Relaxed point defects in N2S3O2 (C2/c)

Each is one defect in a periodic cell, named by the atoms that it adds and removes. Nearby atoms may have rearranged, and its site needn't be the most stable one. Unless it was free, the lattice is the bulk crystal's, which may come from another functional.

C in place of one N atom (CN15O16S24, charge -1), loosely relaxed in r2SCAN+rVV10:
56
Lattice="-7.3335 -2.2511 -6.3516 8.1503 -6.7533 0.0287 -0.8168 -9.0044 6.3229" pbc="T T T"
O -4.479 -4.443 -5.746
C 1.952 -8.512 -4.943
S 0.687 -7.432 -4.678
N -0.569 -8.462 -4.325
S -1.999 -8.004 -3.991
O -2.25 -6.55 -3.941
O -5.147 -4.482 -2.721
S 2.73 -9.805 -2.466
O -5.008 -9.208 -2.463
S -5.316 -7.78 -2.347
O 3.166 -6.886 -2.289
N 1.372 -5.08 -2.013
N 1.347 -9.47 -1.866
N -6.75 -7.406 -1.94
S 0.19 -10.594 -1.572
S 0.213 -6.146 -1.574
S 0.23 -15.235 -1.535
N -1.003 -5.101 -1.277
N -0.968 -14.187 -1.192
N -1.037 -9.611 -1.158
S -2.439 -5.508 -0.893
S -2.412 -14.562 -0.82
O -2.651 -11.549 -0.764
S -2.447 -10.092 -0.764
S 5.754 -7.758 -0.768
O -2.708 -6.945 -0.764
O 5.453 -9.192 -0.669
O 2.73 -11.043 0.717
O -5.435 -8.671 0.75
S 2.425 -12.481 0.752
O 2.611 -6.596 0.767
S 2.437 -3.582 0.799
S -5.584 -10.18 0.902
S 2.333 -8.032 0.86
N 0.997 -12.87 1.161
N 0.985 -3.861 1.23
N 0.899 -8.426 1.26
S -0.184 -11.832 1.579
S -0.292 -7.358 1.594
S -0.203 -2.796 1.561
N -1.375 -12.907 1.888
N 6.758 -10.603 1.965
N -1.49 -8.404 1.961
S -2.79 -12.515 2.344
S -2.928 -7.984 2.325
O 4.966 -13.293 2.388
S 5.319 -10.243 2.373
O 4.971 -8.818 2.437
O -3.033 -11.082 2.549
S 2 -14.474 3.936
O 2.325 -11.439 3.876
S 2.033 -10.005 3.993
N 0.601 -9.618 4.395
S -0.588 -10.672 4.751
N -1.783 -9.622 5.111
O 4.597 -13.744 5.562

C in place of one N atom (CN15O16S24, atomic moments summing to 0.7 μB), loosely relaxed in r2SCAN+rVV10:
56
Lattice="-7.3335 -2.2511 -6.3516 8.1503 -6.7533 0.0287 -0.8168 -9.0044 6.3229" pbc="T T T"
O -4.593 -4.547 -5.899
S 0.769 -7.494 -4.494
C 2.14 -8.525 -4.304
N -0.482 -8.54 -4.226
S -1.94 -8.115 -3.97
O -2.246 -6.685 -3.87
S -1.966 -3.645 -3.917
O -5.277 -4.161 -3.092
S 2.609 -9.516 -2.704
O -4.926 -8.91 -2.742
O 3.288 -6.527 -2.455
S -5.332 -7.538 -2.432
N 1.191 -9.237 -1.972
N -6.764 -7.284 -1.935
N 1.38 -4.909 -1.84
S 0.209 -15.118 -1.58
S 0.178 -10.409 -1.602
S 0.229 -6.016 -1.514
N -1.001 -14.079 -1.243
N -1.097 -9.522 -1.189
N -1.022 -5.014 -1.234
S -2.422 -14.469 -0.798
S -2.456 -5.416 -0.849
S -2.509 -9.972 -0.743
S 5.711 -7.699 -0.709
O -2.732 -11.412 -0.592
O 5.376 -9.124 -0.614
O -2.731 -6.845 -0.64
O -5.651 -9.369 0.131
O 2.727 -11.33 0.426
O 2.717 -6.761 0.552
S 2.429 -12.729 0.751
S 2.393 -8.174 0.759
S 2.394 -3.671 0.818
S -5.483 -10.483 1.093
N 1.019 -13.058 1.262
N 0.974 -8.512 1.251
N 0.962 -3.978 1.283
S -0.262 -2.933 1.542
S -0.172 -11.982 1.564
S -0.201 -7.435 1.611
N -1.376 -13.026 1.915
N 6.699 -10.744 1.917
N -1.411 -8.471 1.943
S 5.268 -10.382 2.357
S -2.848 -8.122 2.373
O 4.974 -8.953 2.544
O 4.98 -13.455 2.578
O -3.035 -11.223 2.637
O 2.344 -11.132 3.673
S 1.995 -9.753 4.034
S 2.026 -14.149 4.07
N 0.564 -9.478 4.518
S -0.619 -10.58 4.747
N -1.825 -9.571 5.165
O 4.639 -13.653 5.715

C in place of one N atom (CN15O16S24, charge +1), loosely relaxed in r2SCAN+rVV10:
56
Lattice="-7.3335 -2.2511 -6.3516 8.1503 -6.7533 0.0287 -0.8168 -9.0044 6.3229" pbc="T T T"
O -4.587 -4.561 -5.925
S 0.804 -7.469 -4.46
N -0.451 -8.523 -4.27
C 2.136 -8.532 -4.277
S -1.922 -8.13 -4.019
O -2.262 -6.717 -3.871
S -1.96 -3.705 -3.883
O -5.121 -4.121 -3.101
S 2.543 -9.547 -2.716
O -4.905 -8.933 -2.743
S -5.286 -7.55 -2.442
O 3.274 -6.549 -2.438
N 1.071 -9.415 -2.123
N -6.71 -7.267 -1.937
N 1.397 -4.892 -1.849
S 0.244 -15.08 -1.573
S 0.089 -10.463 -1.516
S 0.243 -5.99 -1.495
N -0.953 -14.005 -1.283
N -1.143 -9.482 -1.185
N -1.008 -4.985 -1.225
S -2.384 -14.365 -0.843
S -2.44 -5.385 -0.829
S -2.58 -9.835 -0.725
S 5.687 -7.607 -0.736
O 5.285 -9.013 -0.613
O -2.704 -6.815 -0.617
O -2.82 -11.229 -0.377
O -5.563 -9.551 0.122
O 2.604 -11.295 0.305
O 2.747 -6.787 0.578
S 2.398 -12.688 0.719
S 2.411 -8.199 0.761
S 2.414 -3.691 0.788
S -5.446 -10.616 1.134
N 0.982 -8.552 1.225
N 1.018 -13.07 1.275
N 0.993 -4.012 1.276
S -0.196 -12.01 1.554
S -0.198 -7.49 1.601
S -0.225 -2.963 1.555
N -1.383 -13.079 1.902
N 6.718 -10.775 1.88
N -1.407 -8.547 1.865
S -2.839 -8.188 2.323
S 5.309 -10.396 2.365
O 5.015 -13.532 2.615
O -3.02 -11.288 2.704
O 5.078 -8.976 2.683
O 2.324 -11.162 3.629
S 1.988 -9.789 4.025
S 2.039 -14.157 4.055
N 0.56 -9.506 4.515
S -0.647 -10.581 4.726
N -1.832 -9.547 5.134
O 4.65 -13.531 5.739

P in place of one S atom (N16O16PS23, charge -1), relaxed in r2SCAN+rVV10:
56
Lattice="-7.3335 -2.2511 -6.3516 8.1503 -6.7533 0.0287 -0.8168 -9.0044 6.3229" pbc="T T T"
O -4.544 -4.415 -5.67
N 1.918 -8.425 -5.066
S 0.714 -7.403 -4.701
N -0.525 -8.403 -4.388
S -1.976 -7.99 -4.035
O -2.237 -6.528 -3.971
O -5.115 -4.561 -2.585
S 2.768 -9.877 -2.404
O -5.024 -9.21 -2.443
S 2.83 -5.515 -2.389
S -5.331 -7.781 -2.332
O 3.151 -6.939 -2.29
N 1.392 -5.105 -2.016
N 1.355 -9.499 -1.915
N -6.766 -7.409 -1.926
S 0.189 -10.601 -1.596
S 0.224 -6.172 -1.606
S 0.205 -15.234 -1.535
N -0.992 -5.129 -1.302
N -0.991 -14.183 -1.191
N -1.031 -9.603 -1.179
S -2.43 -5.548 -0.943
S -2.432 -14.572 -0.817
O -2.608 -11.57 -0.804
S -2.435 -10.111 -0.789
S 5.736 -7.762 -0.753
O -2.691 -6.986 -0.814
O 5.443 -9.198 -0.653
O 2.714 -11.005 0.737
S 2.423 -12.447 0.758
P -5.587 -10.135 0.8
O 2.605 -6.573 0.774
S 2.43 -3.575 0.83
O -5.45 -8.631 0.854
S 2.338 -8.01 0.881
N 0.998 -12.849 1.17
N 0.984 -3.905 1.243
N 0.903 -8.414 1.267
S -0.184 -11.813 1.593
S -0.295 -7.349 1.581
S -0.199 -2.833 1.577
N -1.376 -12.885 1.901
N 6.746 -10.626 1.967
N -1.49 -8.396 1.959
S -2.796 -12.501 2.347
S -2.927 -7.975 2.32
O 4.962 -13.284 2.364
S 5.312 -10.234 2.363
O 5.005 -8.802 2.443
O -3.055 -11.07 2.538
O 2.315 -11.453 3.927
S 2.019 -10.017 4.023
N 0.585 -9.626 4.412
S -0.608 -10.674 4.776
N -1.802 -9.622 5.124
O 4.586 -13.756 5.537

P in place of one S atom (N16O16PS23, charge +1), loosely relaxed in r2SCAN+rVV10:
56
Lattice="-7.3335 -2.2511 -6.3516 8.1503 -6.7533 0.0287 -0.8168 -9.0044 6.3229" pbc="T T T"
O -4.495 -4.62 -5.72
S 0.972 -7.638 -4.78
N 2.35 -8.536 -4.72
N -0.225 -8.659 -4.42
S -1.677 -8.131 -4.176
O -1.802 -6.654 -4.142
S -2.776 -3.257 -4.067
O 3.387 -7.075 -2.828
O -5.051 -9.075 -2.617
O -5.118 -4.711 -2.356
S -5.287 -7.683 -2.224
S 2.696 -10.057 -2.106
N 1.612 -5.307 -2.053
N 1.252 -9.686 -1.77
S 0.353 -6.239 -1.84
N -6.698 -7.322 -1.721
S -0.019 -10.684 -1.552
S 0.225 -15.146 -1.536
N -0.762 -5.106 -1.422
N -1.17 -9.564 -1.266
N -0.94 -14.108 -1.05
S -2.2 -5.442 -0.975
S -2.631 -9.872 -0.888
O 5.509 -9.168 -0.919
O -2.576 -6.846 -0.939
S 5.822 -7.727 -0.841
S -2.389 -14.527 -0.732
O -2.968 -11.297 -0.734
O 2.796 -6.87 0.381
O 2.25 -11.294 0.717
S 2.462 -8.225 0.836
S 2.487 -3.784 0.816
O -5.064 -8.677 1.018
S 1.771 -12.618 1.084
N 1.03 -8.473 1.331
N 1.039 -4.083 1.252
N 0.294 -12.763 1.519
S -0.133 -7.336 1.465
S -0.825 -11.581 1.583
S -0.095 -2.951 1.567
N 6.794 -10.695 1.882
P -5.393 -9.826 1.871
N -2.113 -12.402 2.011
O -4.042 -10.703 2.065
N -1.334 -8.266 2.074
O 5.1 -13.128 2.237
S 5.365 -10.243 2.24
O 5.128 -8.801 2.363
S -2.735 -7.777 2.469
S 2.245 -14.506 3.814
O 2.295 -11.511 3.864
S 2.097 -10.061 4.018
N 0.705 -9.6 4.473
S -0.512 -10.642 4.783
N -1.69 -9.576 5.136
O 4.631 -13.702 5.447

P in place of one S atom (N16O16PS23, atomic moments summing to 0.6 μB), loosely relaxed in r2SCAN+rVV10:
56
Lattice="-7.3335 -2.2511 -6.3516 8.1503 -6.7533 0.0287 -0.8168 -9.0044 6.3229" pbc="T T T"
O -4.565 -4.431 -5.713
N 1.848 -8.456 -5.063
P 0.617 -7.397 -4.748
N -0.607 -8.466 -4.446
S -2.055 -8.166 -4.023
S -2.002 -3.597 -3.96
O -2.384 -6.772 -3.699
O -5.011 -9.052 -2.598
O 3.153 -6.753 -2.594
O -4.97 -4.551 -2.54
S -5.325 -7.636 -2.392
S 2.857 -9.884 -2.345
N 1.421 -9.53 -1.926
N -6.747 -7.291 -1.919
N 1.393 -5.019 -1.92
S 0.223 -10.582 -1.587
S 0.194 -6.091 -1.645
S 0.204 -15.095 -1.546
N -0.981 -9.518 -1.305
N -0.997 -5.043 -1.263
N -0.987 -14.026 -1.227
S -2.414 -9.864 -0.863
S -2.419 -14.363 -0.784
S 5.716 -7.637 -0.788
S -2.418 -5.388 -0.789
O -2.708 -11.279 -0.618
O 5.414 -9.056 -0.572
O -2.755 -6.804 -0.622
O -5.363 -8.994 0.495
O 2.775 -11.151 0.644
O 2.679 -6.67 0.58
S 2.441 -12.569 0.812
S -5.676 -10.397 0.796
S 2.399 -8.094 0.791
S 2.425 -3.593 0.825
N 1.007 -12.904 1.249
N 0.975 -8.458 1.245
N 0.989 -3.924 1.258
S -0.189 -11.854 1.6
S -0.23 -7.406 1.574
S -0.205 -2.865 1.595
N -1.383 -12.918 1.918
N -1.425 -8.47 1.893
N 6.756 -10.686 1.953
S -2.855 -8.122 2.337
S 5.317 -10.367 2.386
O 4.985 -13.458 2.579
O -3.156 -11.192 2.584
O 4.962 -8.959 2.583
O 2.345 -11.268 3.82
S 2.016 -14.346 3.974
S 2.022 -9.851 4.013
N 0.582 -9.51 4.44
S -0.608 -10.579 4.756
N -1.821 -9.535 5.068
O 4.595 -13.529 5.774

One interstitial H atom (HN16O16S24, charge +1), loosely relaxed in r2SCAN+rVV10:
57
Lattice="-7.3335 -2.2511 -6.3516 8.1503 -6.7533 0.0287 -0.8168 -9.0044 6.3229" pbc="T T T"
S -5.065 -5.493 -5.39
O -5.075 -4.004 -5.44
H -6.066 -2.587 -5.263
S 0.838 -7.302 -4.714
N -0.295 -8.446 -4.491
S -1.758 -8.117 -4.094
O -2.073 -6.704 -3.904
O -4.98 -4.722 -2.406
S 2.886 -10.035 -2.329
O 3.182 -6.888 -2.339
S 2.881 -5.451 -2.252
S -5.359 -7.773 -2.242
O -5.132 -9.224 -2.121
N 1.436 -9.633 -1.993
N -6.808 -7.313 -1.955
N 1.432 -5.077 -1.882
S 0.25 -10.697 -1.645
S 0.263 -6.171 -1.553
S 0.166 -15.124 -1.542
N -1.056 -14.08 -1.253
N -0.949 -9.639 -1.322
N -0.973 -5.147 -1.249
S -2.381 -10.032 -0.922
S -2.398 -5.576 -0.862
S -2.459 -14.547 -0.827
O -2.682 -11.466 -0.825
O 5.393 -9.309 -0.802
S 5.661 -7.868 -0.814
O -2.657 -7.015 -0.753
S -5.438 -9.975 0.626
O 2.648 -10.88 0.765
O -5.426 -8.545 0.812
S 2.419 -12.325 0.858
S 2.468 -7.815 0.862
O 2.754 -6.38 0.979
N 1.286 -17.289 1.107
N 0.996 -12.786 1.221
N 1.036 -8.269 1.196
N 0.903 -3.867 1.283
S -0.248 -11.77 1.52
S -0.171 -7.267 1.64
S -0.383 -2.914 1.554
N -1.404 -12.87 1.858
N 6.639 -10.788 1.947
N -1.343 -8.377 1.912
S -2.862 -12.539 2.226
O -3.231 -11.116 2.291
S -2.781 -8.042 2.341
S 5.213 -10.359 2.354
O 4.974 -8.914 2.407
O 5.03 -13.377 2.55
O 2.271 -11.411 3.9
S 1.936 -9.984 3.976
N 0.486 -9.632 4.362
S -0.692 -10.726 4.663
N -1.884 -9.689 5.083
O 4.691 -13.739 5.705

One interstitial H atom (HN16O16S24, charge -1), loosely relaxed in r2SCAN+rVV10:
57
Lattice="-7.3335 -2.2511 -6.3516 8.1503 -6.7533 0.0287 -0.8168 -9.0044 6.3229" pbc="T T T"
O -4.769 -4.151 -5.521
N 1.764 -8.341 -5.08
S 0.539 -7.313 -4.76
N -0.612 -8.399 -4.343
O -2.34 -6.559 -3.987
S -2.046 -7.995 -3.947
O -5.087 -9.104 -2.503
O 3.038 -6.936 -2.428
S -5.405 -7.681 -2.348
S 2.814 -5.487 -2.33
O -5.179 -4.675 -2.332
S 2.623 -9.995 -2.233
N -6.85 -7.338 -1.946
N 1.388 -5.055 -1.931
N 1.168 -9.668 -1.824
S 0.128 -15.191 -1.633
S 0.195 -6.129 -1.629
S 0.066 -10.767 -1.341
N -1.069 -14.178 -1.188
N -1.008 -5.098 -1.232
O -2.637 -7.045 -0.999
S 5.76 -7.808 -0.937
S -2.435 -5.594 -0.915
S -2.479 -14.628 -0.775
S -2.741 -10.194 -0.767
O 5.511 -9.248 -0.817
N -1.114 -9.777 -0.663
O -2.869 -11.698 -0.417
H -0.863 -9.453 0.29
O 2.883 -6.357 0.709
S 2.553 -12.371 0.837
S -5.776 -10.141 0.845
O -5.559 -8.694 0.764
S 2.636 -7.807 0.764
O 2.794 -10.915 0.9
S 2.378 -3.352 0.858
N 1.136 -12.834 1.25
N 1.22 -8.235 1.177
N 0.971 -3.84 1.253
S -0.018 -7.26 1.56
S -0.244 -2.818 1.639
S -0.022 -11.816 1.733
N -1.149 -8.426 1.815
N -1.29 -12.851 1.855
S -2.748 -12.313 1.88
N 6.749 -10.671 2.012
S -2.661 -8.084 2.011
O -2.949 -6.638 2.017
O -2.911 -10.899 2.275
S 5.305 -10.308 2.403
O 4.982 -8.88 2.459
O 2.398 -11.423 4.059
S 2.09 -9.988 4.05
N 0.639 -9.597 4.392
S -0.542 -10.666 4.75
N -1.768 -9.625 5.024
O 4.597 -13.821 5.528

One interstitial H atom (HN16O16S24, atomic moments summing to 0.7 μB), loosely relaxed in r2SCAN+rVV10:
57
Lattice="-7.3335 -2.2511 -6.3516 8.1503 -6.7533 0.0287 -0.8168 -9.0044 6.3229" pbc="T T T"
O -4.658 -4.229 -5.542
N 1.809 -8.354 -5.121
S 0.618 -7.307 -4.741
N -0.557 -8.375 -4.363
S -1.992 -7.986 -3.96
O -2.296 -6.551 -3.9
O -5.119 -9.178 -2.472
S 2.767 -10.014 -2.371
O 3.109 -6.924 -2.411
O -5.028 -4.69 -2.389
S -5.369 -7.738 -2.324
S 2.842 -5.484 -2.322
N 1.339 -9.665 -1.913
N -6.793 -7.332 -1.907
N 1.413 -5.074 -1.92
S 0.165 -15.158 -1.57
S 0.222 -6.138 -1.578
S 0.257 -10.769 -1.373
N -1.031 -14.118 -1.184
N -0.977 -5.087 -1.229
S -2.574 -10.041 -1.114
O -2.83 -11.5 -1.005
S 5.715 -7.791 -0.86
S -2.458 -14.544 -0.796
N -0.943 -9.76 -0.783
O 5.454 -9.233 -0.794
O -2.621 -6.987 -0.768
S -2.399 -5.536 -0.843
H -0.803 -9.404 0.169
O -5.45 -8.76 0.697
S -5.733 -10.199 0.76
S 2.48 -7.884 0.768
O 2.822 -6.458 0.773
S 2.447 -12.463 0.877
O 2.702 -11.019 0.91
S 2.42 -3.421 0.868
N 1.043 -8.249 1.174
N 1.031 -12.927 1.274
N 0.996 -3.851 1.267
S -0.13 -7.201 1.618
S -0.206 -2.802 1.616
S -0.16 -11.894 1.684
N -1.331 -8.297 1.838
N -1.37 -12.948 1.975
N 6.765 -10.627 2.015
S -2.79 -7.978 2.217
S -2.809 -12.5 2.299
O -3.047 -11.052 2.335
S 5.317 -10.205 2.333
O 5.04 -8.767 2.277
O 5.031 -13.316 2.452
S 1.985 -10.018 3.933
O 2.299 -11.448 3.997
N 0.55 -9.614 4.314
S -0.61 -10.672 4.761
N -1.82 -9.617 5.064
O 4.604 -13.734 5.598
